Relaxed structures from a DFT study of the reaction Cl* + H* → HCl(g) (recombinative desorption) at the two atoms of one dimer (Si-Cl and Si-H) on otherwise H-covered Si(001)-2×1, with one Ga atom in the nearest like top site that isn't bonded to the site

They can include metastable forms and reference structures, such as a clean host or a free molecule. Learned potentials proposed many of the starting structures, and made any amorphous part.

A slab (ClGaH46Si111), relaxed in r2SCAN+rVV10 with the first 64 atoms held:
159
Lattice="15.3748 0 0 0 15.3748 0 0 0 25" pbc="T T F"
H 1.922 0.789 6
H 5.766 0.789 6
H 9.609 0.789 6
H 13.453 0.789 6
H 1.922 3.055 6
H 5.766 3.055 6
H 9.609 3.055 6
H 13.453 3.055 6
H 1.922 4.633 6
H 5.766 4.633 6
H 9.609 4.633 6
H 13.453 4.633 6
H 1.922 6.899 6
H 5.766 6.899 6
H 9.609 6.899 6
H 13.453 6.899 6
H 1.922 8.476 6
H 5.766 8.476 6
H 9.609 8.476 6
H 13.453 8.476 6
H 1.922 10.742 6
H 5.766 10.742 6
H 9.609 10.742 6
H 13.453 10.742 6
H 1.922 12.32 6
H 5.766 12.32 6
H 9.609 12.32 6
H 13.453 12.32 6
H 1.922 14.586 6
H 5.766 14.586 6
H 9.609 14.586 6
H 13.453 14.586 6
Si 1.922 1.922 6.968
Si 5.766 1.922 6.968
Si 9.609 1.922 6.968
Si 13.453 1.922 6.968
Si 1.922 5.766 6.968
Si 5.766 5.766 6.968
Si 9.609 5.766 6.968
Si 13.453 5.766 6.968
Si 1.922 9.609 6.968
Si 5.766 9.609 6.968
Si 9.609 9.609 6.968
Si 13.453 9.609 6.968
Si 1.922 13.453 6.968
Si 5.766 13.453 6.968
Si 9.609 13.453 6.968
Si 13.453 13.453 6.968
Si 0 1.922 8.327
Si 3.844 1.922 8.327
Si 7.687 1.922 8.327
Si 11.531 1.922 8.327
Si 0 5.766 8.327
Si 3.844 5.766 8.327
Si 7.687 5.766 8.327
Si 11.531 5.766 8.327
Si 0 9.609 8.327
Si 3.844 9.609 8.327
Si 7.687 9.609 8.327
Si 11.531 9.609 8.327
Si 0 13.453 8.327
Si 3.844 13.453 8.327
Si 7.687 13.453 8.327
Si 11.531 13.453 8.327
Si 7.657 0.002 9.688
Si 11.561 0.002 9.687
Si 3.879 3.843 9.686
Si 7.656 3.844 9.689
Si 11.557 3.844 9.694
Si 15.341 3.844 9.683
Si 3.871 7.691 9.677
Si 7.657 7.686 9.687
Si 11.564 7.686 9.685
Si 15.345 7.689 9.68
Si 3.876 11.531 9.682
Si 7.654 11.531 9.683
Si 11.568 11.531 9.681
Si 15.344 11.531 9.683
Si 3.872 15.371 9.678
Si 15.344 15.373 9.68
Si 9.609 0.01 10.973
Si 1.922 3.844 10.957
Si 9.602 3.843 10.982
Si 1.922 7.689 10.957
Si 9.612 7.678 10.968
Si 1.923 11.531 10.958
Si 9.613 11.531 10.951
Si 1.921 15.373 10.956
Si 5.769 3.841 11.131
Si 13.454 3.843 11.127
Si 5.756 7.697 11.111
Si 13.459 7.692 11.118
Si 5.763 11.533 11.123
Si 13.457 11.531 11.123
Si 5.758 15.366 11.115
Si 13.458 15.37 11.118
Si 1.92 1.92 12.27
Si 9.603 1.928 12.318
Si 1.922 5.767 12.271
Si 9.61 5.764 12.313
Si 1.925 9.609 12.274
Si 9.618 9.609 12.27
Si 9.613 13.449 12.272
Si 1.924 13.453 12.274
Si 5.752 1.903 12.515
Si 13.463 1.911 12.518
Si 5.746 5.784 12.508
Si 13.468 5.776 12.516
Si 5.76 9.612 12.522
Si 13.461 9.611 12.523
Si 5.765 13.451 12.527
Si 13.458 13.451 12.524
Si 7.742 1.843 13.796
Si 0.112 1.919 13.764
Si 3.73 1.918 13.762
Si 11.455 1.921 13.783
Si 0.114 5.768 13.765
Si 3.73 5.77 13.765
Si 7.738 5.838 13.778
Si 11.461 5.765 13.781
Si 0.113 9.609 13.767
Si 3.735 9.609 13.77
Si 7.795 9.638 13.752
Si 11.433 9.613 13.763
Si 7.801 13.431 13.763
Si 11.428 13.449 13.763
Si 0.111 13.452 13.767
Si 3.735 13.452 13.768
Ga 8.567 3.845 14.744
Si 0.718 -0.001 14.987
Si 3.125 -0.001 14.987
Si 0.72 3.843 14.981
Si 3.13 3.843 14.98
Si 10.98 3.845 15.044
Si 0.72 7.688 14.987
Si 3.128 7.688 14.991
Si 8.424 7.733 14.953
Si 10.834 7.692 14.985
Si 0.719 11.531 14.987
Si 3.127 11.531 14.989
Si 8.413 11.53 14.991
Si 10.82 11.53 14.988
Si 8.418 15.326 14.994
Si 10.826 15.368 14.99
H 0.18 0 16.38
H 3.663 0.003 16.379
H 0.187 3.844 16.376
H 3.665 3.843 16.374
H 11.552 3.847 16.421
H 0.18 7.687 16.379
H 3.664 7.685 16.383
H 11.322 7.708 16.395
H 0.182 11.53 16.38
H 3.663 11.532 16.382
H 7.87 11.525 16.38
H 11.36 11.53 16.379
H 7.888 15.316 16.389
H 11.356 15.352 16.386
Cl 7.665 7.745 16.898

A slab (GaH45Si111), relaxed in r2SCAN+rVV10 with the first 64 atoms held:
157
Lattice="15.3748 0 0 0 15.3748 0 0 0 25" pbc="T T F"
H 1.922 0.789 6
H 5.766 0.789 6
H 9.609 0.789 6
H 13.453 0.789 6
H 1.922 3.055 6
H 5.766 3.055 6
H 9.609 3.055 6
H 13.453 3.055 6
H 1.922 4.633 6
H 5.766 4.633 6
H 9.609 4.633 6
H 13.453 4.633 6
H 1.922 6.899 6
H 5.766 6.899 6
H 9.609 6.899 6
H 13.453 6.899 6
H 1.922 8.476 6
H 5.766 8.476 6
H 9.609 8.476 6
H 13.453 8.476 6
H 1.922 10.742 6
H 5.766 10.742 6
H 9.609 10.742 6
H 13.453 10.742 6
H 1.922 12.32 6
H 5.766 12.32 6
H 9.609 12.32 6
H 13.453 12.32 6
H 1.922 14.586 6
H 5.766 14.586 6
H 9.609 14.586 6
H 13.453 14.586 6
Si 1.922 1.922 6.968
Si 5.766 1.922 6.968
Si 9.609 1.922 6.968
Si 13.453 1.922 6.968
Si 1.922 5.766 6.968
Si 5.766 5.766 6.968
Si 9.609 5.766 6.968
Si 13.453 5.766 6.968
Si 1.922 9.609 6.968
Si 5.766 9.609 6.968
Si 9.609 9.609 6.968
Si 13.453 9.609 6.968
Si 1.922 13.453 6.968
Si 5.766 13.453 6.968
Si 9.609 13.453 6.968
Si 13.453 13.453 6.968
Si 0 1.922 8.327
Si 3.844 1.922 8.327
Si 7.687 1.922 8.327
Si 11.531 1.922 8.327
Si 0 5.766 8.327
Si 3.844 5.766 8.327
Si 7.687 5.766 8.327
Si 11.531 5.766 8.327
Si 0 9.609 8.327
Si 3.844 9.609 8.327
Si 7.687 9.609 8.327
Si 11.531 9.609 8.327
Si 0 13.453 8.327
Si 3.844 13.453 8.327
Si 7.687 13.453 8.327
Si 11.531 13.453 8.327
Si 7.659 0.002 9.688
Si 11.562 0.002 9.687
Si 3.877 3.843 9.686
Si 7.652 3.842 9.684
Si 11.558 3.843 9.691
Si 15.337 3.845 9.685
Si 3.873 7.691 9.678
Si 7.668 7.686 9.692
Si 11.566 7.685 9.688
Si 15.344 7.69 9.68
Si 3.873 11.531 9.683
Si 7.647 11.533 9.676
Si 11.568 11.531 9.68
Si 15.339 11.53 9.685
Si 3.874 15.372 9.68
Si 15.347 15.373 9.678
Si 9.604 11.54 10.935
Si 9.611 0.008 10.974
Si 1.92 3.844 10.957
Si 9.597 3.834 10.968
Si 1.922 7.689 10.957
Si 9.62 7.675 10.985
Si 1.92 11.53 10.958
Si 1.923 15.373 10.956
Si 5.769 3.841 11.13
Si 13.451 3.848 11.133
Si 5.763 7.697 11.11
Si 13.462 7.693 11.123
Si 5.762 11.535 11.123
Si 13.451 11.525 11.131
Si 5.761 15.366 11.117
Si 13.462 15.369 11.114
Si 1.921 1.921 12.27
Si 9.608 1.928 12.314
Si 9.643 5.742 12.318
Si 1.921 5.767 12.271
Si 1.921 9.609 12.275
Si 9.645 9.627 12.269
Si 9.617 13.448 12.268
Si 1.924 13.452 12.274
Si 5.754 1.905 12.517
Si 13.467 1.909 12.512
Si 5.745 5.786 12.506
Si 13.457 5.781 12.528
Si 5.758 9.611 12.521
Si 13.446 9.605 12.539
Si 5.769 13.45 12.53
Si 13.46 13.452 12.52
Si 7.746 1.847 13.794
Si 0.113 1.92 13.763
Si 3.731 1.918 13.762
Si 11.463 1.922 13.777
Si 0.112 5.77 13.765
Si 3.73 5.77 13.764
Si 7.734 5.804 13.792
Si 11.461 5.818 13.815
Si 0.109 9.608 13.769
Si 3.733 9.61 13.771
Si 11.422 9.563 13.798
Si 7.79 9.676 13.762
Si 7.808 13.433 13.763
Si 11.433 13.448 13.757
Si 0.112 13.452 13.766
Si 3.736 13.452 13.768
Si 8.784 7.725 14.509
Ga 8.629 3.826 14.743
Si 0.718 -0.001 14.986
Si 3.126 -0.001 14.986
Si 0.719 3.845 14.98
Si 3.129 3.843 14.979
Si 11.033 3.857 15.038
Si 0.717 7.688 14.99
Si 3.125 7.688 14.989
Si 0.717 11.53 14.987
Si 3.126 11.533 14.989
Si 8.453 11.548 15.003
Si 10.859 11.522 14.984
Si 8.426 15.33 14.992
Si 10.834 15.369 14.983
Si 10.983 7.695 15.21
H 0.182 0 16.379
H 3.664 0.003 16.379
H 0.19 3.842 16.376
H 3.663 3.843 16.374
H 11.57 3.828 16.428
H 0.186 7.685 16.385
H 3.667 7.686 16.38
H 0.184 11.533 16.381
H 3.663 11.532 16.382
H 7.897 11.529 16.387
H 11.379 11.547 16.383
H 7.896 15.319 16.387
H 11.363 15.351 16.379

A slab (GaH45Si111), relaxed in r2SCAN+rVV10 with the first 64 atoms held:
157
Lattice="15.3748 0 0 0 15.3748 0 0 0 25" pbc="T T F"
H 1.922 0.789 6
H 5.766 0.789 6
H 9.609 0.789 6
H 13.453 0.789 6
H 1.922 3.055 6
H 5.766 3.055 6
H 9.609 3.055 6
H 13.453 3.055 6
H 1.922 4.633 6
H 5.766 4.633 6
H 9.609 4.633 6
H 13.453 4.633 6
H 1.922 6.899 6
H 5.766 6.899 6
H 9.609 6.899 6
H 13.453 6.899 6
H 1.922 8.476 6
H 5.766 8.476 6
H 9.609 8.476 6
H 13.453 8.476 6
H 1.922 10.742 6
H 5.766 10.742 6
H 9.609 10.742 6
H 13.453 10.742 6
H 1.922 12.32 6
H 5.766 12.32 6
H 9.609 12.32 6
H 13.453 12.32 6
H 1.922 14.586 6
H 5.766 14.586 6
H 9.609 14.586 6
H 13.453 14.586 6
Si 1.922 1.922 6.968
Si 5.766 1.922 6.968
Si 9.609 1.922 6.968
Si 13.453 1.922 6.968
Si 1.922 5.766 6.968
Si 5.766 5.766 6.968
Si 9.609 5.766 6.968
Si 13.453 5.766 6.968
Si 1.922 9.609 6.968
Si 5.766 9.609 6.968
Si 9.609 9.609 6.968
Si 13.453 9.609 6.968
Si 1.922 13.453 6.968
Si 5.766 13.453 6.968
Si 9.609 13.453 6.968
Si 13.453 13.453 6.968
Si 0 1.922 8.327
Si 3.844 1.922 8.327
Si 7.687 1.922 8.327
Si 11.531 1.922 8.327
Si 0 5.766 8.327
Si 3.844 5.766 8.327
Si 7.687 5.766 8.327
Si 11.531 5.766 8.327
Si 0 9.609 8.327
Si 3.844 9.609 8.327
Si 7.687 9.609 8.327
Si 11.531 9.609 8.327
Si 0 13.453 8.327
Si 3.844 13.453 8.327
Si 7.687 13.453 8.327
Si 11.531 13.453 8.327
Si 7.655 0.001 9.686
Si 11.561 0.001 9.686
Si 3.885 3.845 9.691
Si 7.657 3.844 9.689
Si 11.563 3.842 9.688
Si 15.344 3.844 9.683
Si 3.873 7.69 9.68
Si 7.651 7.686 9.69
Si 11.552 7.685 9.691
Si 15.343 7.689 9.681
Si 3.881 11.53 9.686
Si 7.653 11.531 9.681
Si 11.575 11.533 9.674
Si 15.348 11.531 9.683
Si 3.869 15.371 9.676
Si 15.342 15.373 9.681
Si 9.62 11.544 10.932
Si 9.609 0.01 10.969
Si 1.925 3.844 10.957
Si 9.611 3.835 10.968
Si 1.92 7.689 10.957
Si 9.6 7.678 10.983
Si 1.926 11.53 10.958
Si 1.92 15.373 10.956
Si 13.455 3.84 11.125
Si 5.776 3.85 11.143
Si 5.753 7.696 11.122
Si 13.451 7.691 11.116
Si 5.769 11.525 11.132
Si 13.458 11.534 11.121
Si 5.753 15.366 11.109
Si 13.455 15.37 11.12
Si 1.919 1.921 12.27
Si 9.601 1.926 12.309
Si 9.569 5.747 12.318
Si 1.92 5.767 12.272
Si 1.925 9.609 12.275
Si 9.583 9.631 12.262
Si 1.923 13.453 12.273
Si 9.61 13.451 12.265
Si 5.749 1.9 12.51
Si 13.46 1.911 12.522
Si 5.763 5.79 12.535
Si 13.467 5.775 12.514
Si 5.776 9.607 12.542
Si 13.464 9.61 12.518
Si 5.762 13.453 12.521
Si 13.455 13.45 12.526
Si 7.74 1.84 13.78
Si 0.11 1.919 13.765
Si 3.73 1.918 13.761
Si 11.447 1.92 13.78
Si 11.463 5.714 13.785
Si 0.112 5.766 13.768
Si 3.73 5.772 13.765
Si 7.744 5.902 13.837
Si 0.112 9.61 13.769
Si 3.736 9.608 13.77
Si 7.809 9.585 13.79
Si 11.432 9.656 13.754
Si 7.795 13.435 13.754
Si 11.421 13.449 13.761
Si 0.11 13.452 13.767
Si 3.734 13.452 13.767
Si 10.471 7.685 14.54
Ga 8.509 3.86 14.734
Si 0.717 -0.001 14.987
Si 3.124 -0.001 14.986
Si 0.719 3.841 14.983
Si 3.129 3.844 14.979
Si 0.714 7.688 14.989
Si 3.121 7.689 14.991
Si 0.719 11.533 14.988
Si 3.127 11.53 14.988
Si 8.375 11.525 14.981
Si 10.779 11.546 14.997
Si 8.412 15.328 14.986
Si 10.819 15.368 14.986
Si 10.926 3.821 15.058
Si 8.266 7.749 15.213
H 0.179 -0.001 16.379
H 3.661 0.002 16.379
H 0.186 3.842 16.377
H 3.661 3.842 16.374
H 11.519 3.841 16.425
H 0.171 7.688 16.38
H 3.653 7.686 16.386
H 0.181 11.531 16.381
H 3.66 11.534 16.382
H 7.85 11.546 16.378
H 11.336 11.525 16.381
H 7.879 15.32 16.381
H 11.349 15.351 16.382
